Relaxed structures: F-43m AlP(110) on P4/nmm Ba2OTe(001)

6 cells of AlP(110) on 5 of Ba2OTe(001), with [1-10] along [120]; the film is strained by +3.2% and −2.7% in the plane and −0.6% along its normal. The learned potential PET-MAD placed the film on the substrate, for up to three pairs of terminations. DFT then relaxed up to 6 Å on each side of the interface, with the rest of the substrate held and the rest of the film rigid, and the same atoms of each slab alone.

The interface (60 Al, 40 Ba, 20 O, 60 P and 20 Te atoms), relaxed in r2SCAN+rVV10:
200
Lattice="5.0417 10.0835 0 -10.0835 5.0417 0 0 0 50.4" pbc="T T F"
Ba -5.038 2.524 6.58
Ba 0.003 2.524 6.58
Ba -5.038 7.565 6.58
Ba 0.003 7.565 6.58
Ba -5.038 12.607 6.58
Te -7.561 5.045 6.901
Te -2.519 5.045 6.901
Te 2.523 5.045 6.901
Te -2.519 10.087 6.901
Te 2.523 10.087 6.901
O -5.037 2.526 8.96
O 0.005 2.526 8.96
O -5.037 7.567 8.96
O 0.005 7.567 8.96
O -5.037 12.609 8.96
Ba -2.528 2.521 9.861
Ba -5.048 5.042 9.866
Ba -0.006 5.042 9.866
Ba -7.57 7.563 9.861
Ba -2.528 7.563 9.861
Ba 2.514 7.563 9.861
Ba -5.048 10.083 9.866
Ba -0.006 10.083 9.866
Ba 5.036 10.083 9.866
Ba -2.528 12.605 9.861
O -7.563 5.042 10.742
O -2.521 5.042 10.742
O 2.521 5.042 10.742
O -2.521 10.084 10.742
O 2.521 10.084 10.742
Te -5.042 2.521 12.827
Te 0 2.521 12.827
Te -5.042 7.563 12.827
Te 0 7.563 12.827
Te -5.042 12.604 12.827
Ba -7.563 5.042 13.181
Ba -2.521 5.042 13.181
Ba 2.521 5.042 13.181
Ba -2.521 10.084 13.181
Ba 2.521 10.084 13.181
Ba -5.042 2.521 16.495
Ba 0 2.521 16.495
Ba -5.042 7.563 16.495
Ba 0 7.563 16.495
Ba -5.042 12.604 16.495
Te -7.563 5.042 16.849
Te -2.521 5.042 16.849
Te 2.521 5.042 16.849
Te -2.521 10.084 16.849
Te 2.521 10.084 16.849
O -5.042 2.521 18.934
O 0 2.521 18.934
O -5.042 7.563 18.934
O 0 7.563 18.934
O -5.042 12.604 18.934
Ba 0.009 0.039 19.83
Ba -2.522 2.506 19.848
Ba -0.007 5.031 19.828
Ba 2.485 7.556 19.795
Ba -5.055 10.044 19.814
Ba -2.483 12.623 19.774
Ba -5.022 5.058 19.856
Ba -7.56 7.553 19.887
Ba -2.513 7.59 19.86
Ba 0.006 10.084 19.855
O -2.511 5.053 20.734
O 2.574 10.009 20.734
O -2.567 10.185 20.727
O -7.57 4.97 20.827
O 2.53 5.093 20.763
Te 0.013 2.426 22.632
Te -4.93 2.542 22.71
Te -5.051 7.632 22.669
Te -0.067 7.603 22.726
Ba -2.482 5.048 23.138
Ba 2.392 4.994 23.183
Ba -7.413 5.057 23.229
Ba -2.49 10.12 23.165
Ba 2.475 10.089 23.183
Te -5.037 12.553 23.687
P 0.397 3.4 26.246
P -4.642 5.752 26.2
P 2.114 6.677 26.234
P -1.342 12.495 26.233
Al -5.865 12.785 26.246
P -2.977 9.147 26.31
P 3.747 10.055 26.296
Al 0.547 1.183 26.829
Al -4.463 3.533 26.8
Al -2.779 6.941 26.871
Al -1.1 10.324 26.919
Al 2.263 4.526 26.962
Al -5.779 6.352 28.219
Al 0.987 7.227 28.214
P -4.601 12.101 28.204
Al -2.471 13.075 28.237
P -2.849 2.817 28.321
Al -0.733 3.887 28.261
P -7.908 5.34 28.271
P -1.154 6.2 28.341
P -6.192 8.675 28.345
Al -4.123 9.806 28.266
Al 2.644 10.582 28.277
P 0.529 9.54 28.355
P 0.479 3.245 30.223
Al -4.118 3.46 30.244
P -4.559 5.782 30.206
Al -9.151 5.966 30.237
P 2.163 6.609 30.211
P -2.883 9.156 30.216
P 3.855 9.965 30.233
P -1.207 12.514 30.207
Al -5.788 12.683 30.191
Al -2.438 6.833 30.255
Al -7.48 9.327 30.258
Al -0.759 10.19 30.264
P -2.863 2.829 32.151
Al -0.748 3.872 32.151
P -7.905 5.35 32.151
P -1.182 6.191 32.151
Al -5.79 6.393 32.151
Al 0.932 7.233 32.151
P -6.224 8.711 32.151
P 0.498 9.552 32.151
Al -4.109 9.754 32.151
Al 2.613 10.594 32.151
P -4.543 12.073 32.151
Al -2.429 13.115 32.151
P 0.498 3.249 34.072
Al -4.109 3.451 34.072
P -4.543 5.77 34.072
Al -9.151 5.972 34.072
P 2.179 6.611 34.072
Al -2.429 6.813 34.072
P -2.863 9.132 34.072
Al -7.471 9.334 34.072
P 3.859 9.972 34.072
Al -0.748 10.174 34.072
P -1.182 12.493 34.072
Al -5.79 12.695 34.072
P -2.863 2.829 35.992
Al -0.748 3.872 35.992
P -7.905 5.35 35.992
P -1.182 6.191 35.992
Al -5.79 6.393 35.992
Al 0.932 7.233 35.992
P -6.224 8.711 35.992
P 0.498 9.552 35.992
Al -4.109 9.754 35.992
Al 2.613 10.594 35.992
P -4.543 12.073 35.992
Al -2.429 13.115 35.992
P 0.498 3.249 37.913
Al -4.109 3.451 37.913
P -4.543 5.77 37.913
Al -9.151 5.972 37.913
P 2.179 6.611 37.913
Al -2.429 6.813 37.913
P -2.863 9.132 37.913
Al -7.471 9.334 37.913
P 3.859 9.972 37.913
Al -0.748 10.174 37.913
P -1.182 12.493 37.913
Al -5.79 12.695 37.913
P -2.883 2.842 39.847
Al -0.758 3.881 39.808
P -7.925 5.363 39.847
P -1.202 6.204 39.847
Al -5.8 6.402 39.808
Al 0.923 7.242 39.808
P -6.244 8.725 39.847
P 0.478 9.565 39.847
Al -4.119 9.763 39.808
Al 2.603 10.603 39.808
P -4.564 12.086 39.847
Al -2.439 13.124 39.808
P 0.499 3.252 41.738
P -4.543 5.773 41.738
P 2.18 6.614 41.738
P -2.862 9.134 41.738
P 3.86 9.975 41.738
P -1.182 12.496 41.738
Al -4.107 3.454 41.828
Al -9.149 5.975 41.828
Al -2.426 6.816 41.828
Al -7.468 9.336 41.828
Al -0.746 10.177 41.828
Al -5.787 12.698 41.828
Al -1.119 4.063 43.204
Al -6.161 6.584 43.204
Al 0.561 7.424 43.204
Al -4.481 9.945 43.204
Al 2.242 10.786 43.204
Al -2.8 13.306 43.204
P -2.986 2.895 43.832
P -8.027 5.416 43.832
P -1.305 6.256 43.832
P -6.347 8.777 43.832
P 0.375 9.617 43.832
P -4.666 12.138 43.832

The strained slab of F-43m AlP(110) alone (60 Al and 60 P atoms), relaxed in r2SCAN+rVV10:
120
Lattice="5.0417 10.0835 0 -10.0835 5.0417 0 0 0 30.72" pbc="T T F"
P 0.392 3.308 6.56
P -4.651 5.83 6.56
P 2.072 6.669 6.56
P -2.969 9.191 6.56
P 3.752 10.03 6.56
P -1.289 12.551 6.561
Al -4.465 3.637 7.189
Al -9.506 6.157 7.189
Al -2.784 6.998 7.189
Al -7.826 9.518 7.189
Al -1.103 10.358 7.189
Al -6.146 12.879 7.189
Al -0.73 3.869 8.564
Al -5.772 6.389 8.564
Al 0.951 7.229 8.564
Al -4.092 9.749 8.564
Al 2.631 10.591 8.564
Al -2.411 13.111 8.564
P -2.846 2.825 8.655
P -7.887 5.345 8.655
P -1.165 6.187 8.655
P -6.207 8.707 8.655
P 0.516 9.547 8.656
P -4.526 12.068 8.655
P 0.493 3.256 10.545
P -4.547 5.777 10.545
P 2.175 6.618 10.544
P -2.868 9.139 10.545
P 3.854 9.979 10.545
P -1.187 12.499 10.545
Al -4.104 3.454 10.584
Al -9.147 5.975 10.584
Al -2.423 6.816 10.584
Al -7.465 9.336 10.584
Al -0.743 10.176 10.584
Al -5.784 12.698 10.584
P -2.848 2.823 12.479
Al -0.733 3.865 12.479
P -7.89 5.344 12.479
P -1.167 6.184 12.479
Al -5.775 6.386 12.479
Al 0.947 7.226 12.479
P -6.209 8.705 12.479
P 0.513 9.545 12.479
Al -4.095 9.747 12.479
Al 2.628 10.587 12.479
P -4.529 12.066 12.479
Al -2.414 13.108 12.479
P 0.513 3.243 14.4
Al -4.095 3.445 14.4
P -4.529 5.764 14.4
Al -9.136 5.966 14.4
P 2.194 6.604 14.4
Al -2.414 6.806 14.4
P -2.848 9.125 14.4
Al -7.456 9.327 14.4
P 3.874 9.965 14.4
Al -0.733 10.167 14.4
P -1.167 12.486 14.4
Al -5.775 12.688 14.4
P -2.848 2.823 16.32
Al -0.733 3.865 16.32
P -7.89 5.344 16.32
P -1.167 6.184 16.32
Al -5.775 6.386 16.32
Al 0.947 7.226 16.32
P -6.209 8.705 16.32
P 0.513 9.545 16.32
Al -4.095 9.747 16.32
Al 2.628 10.587 16.32
P -4.529 12.066 16.32
Al -2.414 13.108 16.32
P 0.513 3.243 18.241
Al -4.095 3.445 18.241
P -4.529 5.764 18.241
Al -9.136 5.966 18.241
P 2.194 6.604 18.241
Al -2.414 6.806 18.241
P -2.848 9.125 18.241
Al -7.456 9.327 18.241
P 3.874 9.965 18.241
Al -0.733 10.167 18.241
P -1.167 12.486 18.241
Al -5.775 12.688 18.241
Al -0.743 3.874 20.137
Al -5.785 6.395 20.137
Al 0.938 7.235 20.137
Al -4.104 9.756 20.137
Al 2.618 10.596 20.137
Al -2.424 13.117 20.137
P -2.868 2.836 20.175
P -7.91 5.357 20.175
P -1.187 6.197 20.175
P -6.229 8.718 20.175
P 0.493 9.558 20.175
P -4.549 12.079 20.175
P 0.514 3.246 22.066
P -4.528 5.767 22.066
P 2.195 6.607 22.066
P -2.847 9.128 22.066
P 3.875 9.968 22.066
P -1.167 12.489 22.066
Al -4.092 3.448 22.157
Al -9.134 5.969 22.157
Al -2.411 6.809 22.157
Al -7.453 9.33 22.157
Al -0.731 10.17 22.157
Al -5.772 12.691 22.157
Al -1.104 4.057 23.533
Al -6.146 6.578 23.533
Al 0.576 7.418 23.533
Al -4.465 9.939 23.533
Al 2.257 10.779 23.533
Al -2.785 13.3 23.533
P -2.971 2.889 24.16
P -8.012 5.41 24.16
P -1.29 6.25 24.16
P -6.332 8.771 24.16
P 0.39 9.611 24.16
P -4.651 12.132 24.16
